Relaxed structures from a DFT study of interstitial H near the interface of amorphous Al2O3 on amorphous InGa3Zn2O8

They can include metastable forms and reference structures, such as a clean host or a free molecule. Learned potentials proposed many of the starting structures, and made any amorphous part.

A periodic cell (Al104Ga60HIn20O316Zn40, charge +1), relaxed in HSE06:
541
Lattice="11 11 0 -11 11 0 0 0 25.3497" pbc="T T T"
Ga -2.622 3.915 0.217
O -3.134 9.351 0.219
O 7.861 9.354 0.228
Ga -2.617 14.867 0.154
O 0.289 9.868 0.256
O 0.278 20.89 0.28
In 2.544 3.889 0.41
In 2.566 14.89 0.362
O -5.379 7.186 0.721
O 5.646 7.172 0.725
Zn -3.449 11.305 0.683
Zn 7.508 11.294 0.698
Zn -7.407 11.674 0.673
Zn 3.594 11.68 0.68
Ga -1.41 9.054 0.904
Ga 5.551 16.233 0.948
Ga -1.418 20.081 0.916
Ga 3.449 7.309 0.997
Ga -5.424 16.232 0.954
Ga 3.437 18.32 0.978
O 3.714 5.443 1.149
O -2.05 5.468 1.15
O -2.063 16.422 1.095
O 3.692 16.455 1.108
In -0.023 6.168 1.224
O 1.521 7.689 1.174
O -5.171 14.196 1.21
O 5.78 14.174 1.193
In -0.04 17.17 1.211
O 1.507 18.694 1.171
O -1.91 13.747 1.454
O -2.004 2.843 1.599
Zn 0.049 13.854 1.579
O 0.351 0.989 1.737
Zn -0.057 2.877 1.659
O 0.398 11.958 1.685
O -7.993 13.305 1.689
O 2.942 13.315 1.68
O -7.729 10.126 1.76
O 3.303 10.128 1.775
Zn -9.566 9.66 1.892
Zn 1.468 9.659 1.86
O -2.004 10.505 2.123
O 8.977 10.53 2.151
O -4.663 11.39 2.214
O 6.277 11.358 2.211
O 0.755 4.48 2.35
O -1.115 7.774 2.321
O -1.139 18.777 2.302
O 0.682 15.485 2.369
Ga -4.902 13.129 2.641
Ga 6.037 13.107 2.623
O -7.085 7.802 2.749
Zn -2.725 17.395 2.668
O -5.029 5.501 2.79
Zn -2.69 6.404 2.765
O 3.935 7.801 2.769
O -4.99 16.522 2.817
O -3.755 7.976 3.106
O 7.265 7.981 3.149
Ga -0.666 11.345 3.054
Ga 10.291 11.386 3.125
Zn -2.127 14.562 3.111
Zn -2.315 3.678 3.264
Ga -5.399 7.281 3.311
Ga 5.616 7.305 3.353
In -3.708 9.978 3.447
Ga -7.161 9.881 3.467
Ga 3.851 9.908 3.492
In 7.286 10.003 3.474
Ga -8.154 13.02 3.467
Ga 2.805 13.04 3.47
O 0.397 9.813 3.565
O 0.358 20.828 3.591
O 0.979 6.727 3.914
O -3.626 13.517 3.931
O 7.278 13.466 3.937
O -6.304 13.559 3.888
O 4.632 13.564 3.86
Zn -6.243 15.58 3.879
Zn 4.731 15.604 3.913
O 0.923 17.756 3.925
Ga -0.278 8.064 3.953
Ga -0.341 19.081 3.957
Ga 1.278 4.824 4.085
Ga 1.178 15.859 4.102
O -2.096 16.161 4.093
O -8.123 11.368 4.165
O 2.854 11.382 4.163
O -0.977 12.767 4.214
O -0.989 1.819 4.299
O -2.292 5.236 4.305
Zn 2.822 7.151 4.333
Zn 2.789 18.138 4.298
O -5.579 9.738 4.369
O 5.422 9.75 4.413
O 1.792 2.977 4.58
O 1.698 13.954 4.595
O 3.136 5.215 4.717
O 3.041 16.2 4.67
O -8.049 8.922 5.014
O 2.961 8.937 5.045
O -2.41 10.627 4.957
O 8.578 10.68 4.98
O -5.892 7.201 5.141
Zn -9.416 10.333 5.113
Zn 1.578 10.338 5.114
O 5.129 7.241 5.188
Ga -2.674 12.457 5.165
Ga 8.296 12.531 5.209
O -0.961 8.006 5.628
Ga -5.526 13.475 5.607
Ga 5.455 13.493 5.566
O 5.891 15.292 5.619
O -1.053 19.02 5.622
O -5.002 15.274 5.661
O 0.549 4.703 5.839
Zn -0.142 13.754 5.753
O 0.429 15.69 5.843
Zn -0.291 2.912 5.875
In -2.95 15.64 5.859
Ga -6.387 8.842 5.957
Ga 4.605 8.867 6.017
O -4.343 12.184 6.115
O 6.621 12.199 6.109
In -3.196 4.981 6.196
Zn 4.927 5.834 6.399
O -2.245 2.865 6.5
In 2.458 3.903 6.54
O -2.14 13.747 6.465
In 2.404 14.915 6.534
Zn 4.794 16.874 6.452
Zn -0.253 6.335 6.595
Zn -0.379 17.347 6.592
In -1.906 9.542 6.708
In 9.056 9.579 6.724
O 0.524 10.296 6.674
O 4.023 13.492 6.737
O 0.555 21.294 6.692
O -6.943 13.496 6.775
O -6.46 10.441 6.967
O 4.516 10.477 7.004
O -3.933 9.162 7.22
O 7.043 9.223 7.324
O -2.113 16.759 7.337
Ga -4.694 10.817 7.374
Ga 6.284 10.878 7.369
O 0.973 13.454 7.445
O 0.98 2.495 7.458
O -1.822 5.721 7.464
O 1.341 7.066 7.489
O 1.213 18.043 7.493
O -4.703 6.005 7.683
O 3.565 16.134 7.739
H -3.737 17.137 7.651
O 3.747 5.121 7.759
O -6.803 8.043 7.769
Ga 0.831 8.754 7.766
Zn -9.543 11.6 7.773
Zn 1.467 11.567 7.793
O -4.708 17.243 7.79
Ga 0.813 19.756 7.78
O 4.189 8.115 7.867
O -2.192 11.237 8.108
O 8.861 11.286 8.104
Ga 4.422 12.969 8.443
O -0.905 8.821 8.463
Ga -6.58 12.92 8.48
In -2.99 13.207 8.48
In 8.053 13.242 8.496
O -0.933 19.84 8.464
Ga -7.156 9.781 8.636
Zn 2.883 6.744 8.723
Ga 3.813 9.873 8.69
O -4.895 12.17 8.693
O 6.111 12.217 8.695
Zn 2.802 17.712 8.699
In -4.846 7.83 8.791
O -8.98 9.509 8.895
O 1.973 9.624 8.865
O -7.868 11.72 8.865
O 3.139 11.784 8.907
O -3.946 15.028 8.921
In 6.081 7.984 8.994
Ga -5.637 15.827 9.004
Ga 5.476 15.851 9.002
O -3.862 4.003 9.116
Ga 0.381 2.756 9.228
Zn -2.212 5.146 9.247
Ga 0.346 13.753 9.194
Zn -2.218 16.096 9.184
O -1.334 3.236 9.544
O -1.384 14.248 9.482
O -5.539 9.714 9.609
O 0.259 0.882 9.692
O 5.387 9.81 9.737
O 0.212 11.906 9.706
O -6.538 14.279 9.709
O 4.469 14.339 9.654
Ga -1.44 10.965 9.812
Ga 9.584 10.974 9.812
O 1.572 14.96 9.849
O 1.608 3.976 9.859
Ga -1.518 7.927 9.935
Ga -1.526 18.931 9.937
O -6.135 6.316 9.991
O 4.84 6.309 10.02
O -3.235 7.33 9.981
O -3.247 18.347 10.009
O -0.949 17.224 10.249
O -0.945 6.255 10.381
Zn -9.076 11.039 10.36
Zn 1.89 11.099 10.386
O 2.094 6.93 10.647
Zn -4.735 11.247 10.569
Zn 6.289 11.353 10.586
O -2.807 12.06 10.565
O 8.215 12.054 10.58
O 2.053 17.918 10.622
Ga 3.056 14.369 10.835
Ga 3.047 3.344 10.878
O -1.227 9.499 10.993
O -1.215 20.494 10.992
In 0.714 5.417 11.217
In 0.681 16.41 11.187
O -8.025 9.79 11.332
O 2.936 9.815 11.321
O -8.576 12.733 11.517
O 2.426 12.766 11.52
In -1.836 2.63 11.7
In -1.852 13.604 11.702
Zn -3.159 6.327 11.757
Ga 4.405 6.367 11.821
Zn -3.197 17.321 11.764
Ga 4.452 17.366 11.791
Ga 2.178 8.296 11.916
Ga 2.188 19.272 11.895
O -0.013 3.57 12.078
O 3.545 4.664 12.077
O -5.687 12.012 12.081
O 5.307 12.063 12.1
O -0.051 14.571 12.058
O -2.832 15.462 12.132
O 3.565 15.67 12.05
O -2.809 4.468 12.156
O -4.917 6.917 12.438
O 6.053 6.942 12.425
Zn -7.32 11.122 12.545
Zn 3.686 11.142 12.525
O -0.706 1.071 12.818
Ga 1.075 1.517 12.818
O -0.7 12.067 12.82
Ga 1.08 12.526 12.82
Ga -1.147 9.119 12.859
Ga -1.147 20.117 12.855
O 3.474 7.489 13.006
O -2.499 7.862 12.968
O 0.617 8.335 13.005
O 3.491 18.469 12.979
O -2.508 18.86 12.96
O 0.619 19.329 12.986
O 0.672 5.66 13.315
O 0.641 16.66 13.286
Ga -4.807 12.848 13.425
Ga 6.197 12.874 13.448
O -9.023 11.042 13.524
O 1.99 11.056 13.524
Ga -4.25 8.251 13.565
Ga 6.74 8.259 13.564
O -2.963 13.105 13.615
O 8.041 13.114 13.628
O -5.002 14.659 13.687
O 6.006 14.681 13.714
Al -3.162 4.104 13.847
Zn 4.126 4.124 13.801
O -4.427 10.044 13.802
O 6.565 10.05 13.804
Al -3.177 15.095 13.833
Al 0.137 15.073 13.831
Zn 4.128 15.139 13.783
Al 0.162 4.072 13.853
O 1.38 2.793 14.042
O 1.365 13.812 14.035
Al 0.719 7.077 14.297
Al 0.714 18.071 14.276
O -1.276 10.035 14.448
O 9.723 10.032 14.442
O -1.455 4.031 14.601
Ga -1.546 11.949 14.588
Ga 9.45 11.953 14.584
O -1.47 15.03 14.591
O -3.483 5.617 14.812
Al -7.243 7.506 14.827
O -3.494 16.614 14.794
Al 3.754 7.513 14.853
O 4.218 5.715 15.025
O 4.221 16.715 15.023
O -5.209 7.621 15.11
O 5.79 7.621 15.112
O -7.59 9.306 15.097
O 3.413 9.316 15.109
O -5.466 12.363 15.134
O 5.535 12.37 15.148
Al -8.956 10.473 15.164
Al 2.05 10.483 15.164
O 2.107 6.822 15.295
O -0.651 7.295 15.345
Al -4.504 10.846 15.34
Al 6.494 10.851 15.342
O 2.107 17.816 15.264
O -0.655 18.29 15.325
O 3.326 3.438 15.528
O 3.321 14.443 15.518
Al -5.106 5.8 15.637
Al -5.108 16.8 15.637
Al -2.212 17.5 15.735
Al 1.51 2.518 15.821
Al -2.21 6.507 15.752
Al 1.507 13.528 15.816
O -0.429 1.916 15.875
O 0.855 4.301 15.871
Al 2.553 5.14 15.866
O -2.912 11.387 15.92
O 8.09 11.384 15.918
O -0.429 12.92 15.869
O 0.847 15.307 15.878
Al 2.552 16.143 15.858
Al -1.016 20.002 15.942
Al -1.015 9.009 15.954
O 0.717 9.665 16.04
O 2.333 11.973 16.05
O 0.712 20.655 16.041
O -2.699 8.233 16.101
O -8.668 11.962 16.05
O -2.697 19.225 16.096
Al -6.169 13.705 16.182
Al 4.827 13.717 16.184
Al -1.133 3.575 16.383
Al -1.132 14.578 16.378
O -5.222 9.805 16.539
O 5.782 9.804 16.542
O -5.136 15.135 16.489
O 5.86 15.142 16.5
Al -6.887 9.355 16.744
Al -4.365 8.22 16.753
Al 6.639 8.219 16.752
Al 4.117 9.362 16.755
O -1.942 5.193 16.942
O -1.946 16.193 16.932
O -2.831 2.885 16.962
O -6.899 7.643 17.011
O 4.098 7.646 17.012
O -2.83 13.884 16.96
O -4.243 6.383 17.184
O -4.247 17.379 17.181
Al -3.612 4.434 17.366
Al -3.612 15.431 17.363
Al -2.943 12.225 17.484
Al 8.058 12.224 17.481
O 2.653 5.305 17.61
O -8.047 10.2 17.636
O 2.957 10.212 17.642
O 2.653 16.312 17.601
O -6.604 12.948 17.67
O 4.398 12.961 17.675
O 1.637 2.578 17.768
Al 1.208 9.636 17.771
O 1.635 13.582 17.769
Al 1.205 20.627 17.774
Al -8.23 12.03 17.914
Al 2.774 12.042 17.914
Al 2.933 6.977 18.148
O -0.721 9.134 18.102
O -0.718 20.127 18.113
O -0.574 3.486 18.194
O 1.485 7.972 18.237
O -0.58 14.486 18.193
Al 2.941 17.978 18.15
O 1.487 18.965 18.243
Al 1.281 4.342 18.347
O -4.366 11.626 18.339
O 6.634 11.626 18.335
Al 1.284 15.348 18.337
Al 0.026 1.817 18.531
O -4.064 8.54 18.479
O 6.938 8.536 18.477
O -1.535 11.836 18.48
O 9.465 11.833 18.48
Al 0.026 12.821 18.535
O 0.222 5.744 18.599
O -10.007 11.223 18.579
O 0.994 11.227 18.581
O 0.22 16.741 18.602
Al -3.652 6.84 18.941
Al -3.654 17.835 18.939
Al -1.436 5.073 18.95
Al -0.155 7.45 18.957
Al -1.436 16.069 18.952
Al -0.155 18.447 18.965
O -3.392 4.791 19.088
O -1.906 6.877 19.082
O -3.395 15.788 19.085
O -1.909 17.87 19.087
Al -5.773 12.555 19.212
Al 5.237 12.56 19.215
Al -1.44 10.268 19.338
Al 9.563 10.267 19.341
Al -4.526 10.067 19.394
Al 6.478 10.067 19.391
O -6.186 9.363 19.639
O 4.816 9.361 19.637
O -7.511 11.936 19.668
O 3.496 11.942 19.668
O 3.553 6.8 19.771
O 3.568 17.8 19.769
O 1.982 4.249 20.069
O -4.936 6.443 20.102
O 6.053 6.441 20.093
O -4.952 13.915 20.13
O 6.068 13.913 20.136
O 2.002 15.252 20.055
O 0.578 1.907 20.243
O -2.933 10.098 20.22
O 8.069 10.093 20.219
O 0.583 12.907 20.248
Al -9.91 11.161 20.472
Al 1.09 11.158 20.472
Al -4.766 15.7 20.52
Al 6.252 15.702 20.526
Al -5.994 7.841 20.624
Al 5.003 7.839 20.624
O -8.802 9.747 20.593
O 2.204 9.747 20.591
O -5.194 11.465 20.624
O 5.817 11.465 20.622
O -1.119 4.706 20.672
O 0.282 7.505 20.676
Al -7.125 10.472 20.674
Al 3.88 10.475 20.666
O -1.116 15.697 20.674
O 0.278 18.501 20.684
Al 3.037 5.498 20.818
O -0.456 10.331 20.764
Al 3.049 16.502 20.817
O -0.457 21.336 20.77
Al 1.405 3.036 21.244
Al 1.433 14.038 21.227
O 4.46 4.603 21.397
O 4.471 15.599 21.391
Al 0.138 5.832 21.521
Al 1.827 8.148 21.522
Al -4.343 12.819 21.473
Al 6.682 12.814 21.476
Al 0.149 16.822 21.531
Al 1.824 19.154 21.528
O -4.653 8.608 21.587
O 6.348 8.604 21.586
O 1.892 6.25 21.919
O -7.309 8.206 21.875
O 3.689 8.191 21.877
Al -3.289 9.578 21.88
Al 7.712 9.575 21.879
O -2.665 13.337 21.947
O 1.906 17.263 21.915
O -3.716 4.873 22.036
O 8.355 13.344 21.977
O -3.724 15.874 22.023
Al -2.024 4.218 22.146
Al -2.047 15.2 22.117
O 2.794 13.43 22.241
O -9.896 11.41 22.269
O 1.106 11.397 22.272
O -8.224 13.451 22.259
O 0.504 3.98 22.391
O 0.56 15.007 22.371
O -6.99 10.935 22.483
O 4.021 10.922 22.473
Al -0.274 10.164 22.575
Al 4.242 14.367 22.638
Al -0.274 21.18 22.583
O -1.804 9.05 22.704
Al -6.776 14.384 22.659
O -1.803 20.055 22.708
O -1.125 6.027 22.76
O -3.795 11.096 22.845
O 7.21 11.095 22.847
O -5.293 13.442 22.841
O 5.727 13.433 22.842
O -1.113 17.023 22.77
O 0.916 8.818 23.029
Al -8.426 11.821 23.04
Al 2.586 11.805 23.029
O 0.912 19.833 23.035
Al -4.341 5.764 23.441
O -5.905 6.406 23.439
O 5.097 6.401 23.442
Al -2.461 12.359 23.437
Al -4.338 16.765 23.433
Al -1.668 7.468 23.532
Al -6.703 7.922 23.475
Al 4.299 7.915 23.477
Al -5.526 10.813 23.516
Al 5.478 10.805 23.512
Al 8.538 12.356 23.462
Al -1.659 18.47 23.529
O -1.662 3.768 23.944
O -0.965 11.464 23.855
O 10.04 11.473 23.873
O -1.646 14.724 23.886
O -3.335 7.109 24.027
Al 0.114 14.951 24.03
O -3.33 18.108 24.019
Al 0.103 3.959 24.065
O 5.47 9.143 24.136
O -5.533 9.15 24.136
O -6.881 14.474 24.422
O 4.132 14.47 24.397
O 2.979 8.01 24.645
O 2.968 19.026 24.635
O -8.84 11.549 24.694
O 2.185 11.509 24.682
O -4.295 4.582 24.831
Al 1.142 8.37 24.766
O -3.417 12.912 24.836
Al -5.228 13.591 24.762
Al 5.781 13.58 24.762
O -4.296 15.567 24.805
Al 1.132 19.39 24.774
O -5.81 11.857 24.913
O 5.189 11.85 24.907
O 7.594 12.903 24.867
O 0.989 5.141 25.01
O -0.652 7.684 24.977
Al -4.348 8.184 25.046
Al 6.659 8.181 25.042
O 0.624 13.564 25
O 0.971 16.119 25.017
O -0.654 18.7 24.977
O 0.58 2.591 25.073
Al 0.45 0.747 25.22
Al 0.467 11.719 25.174
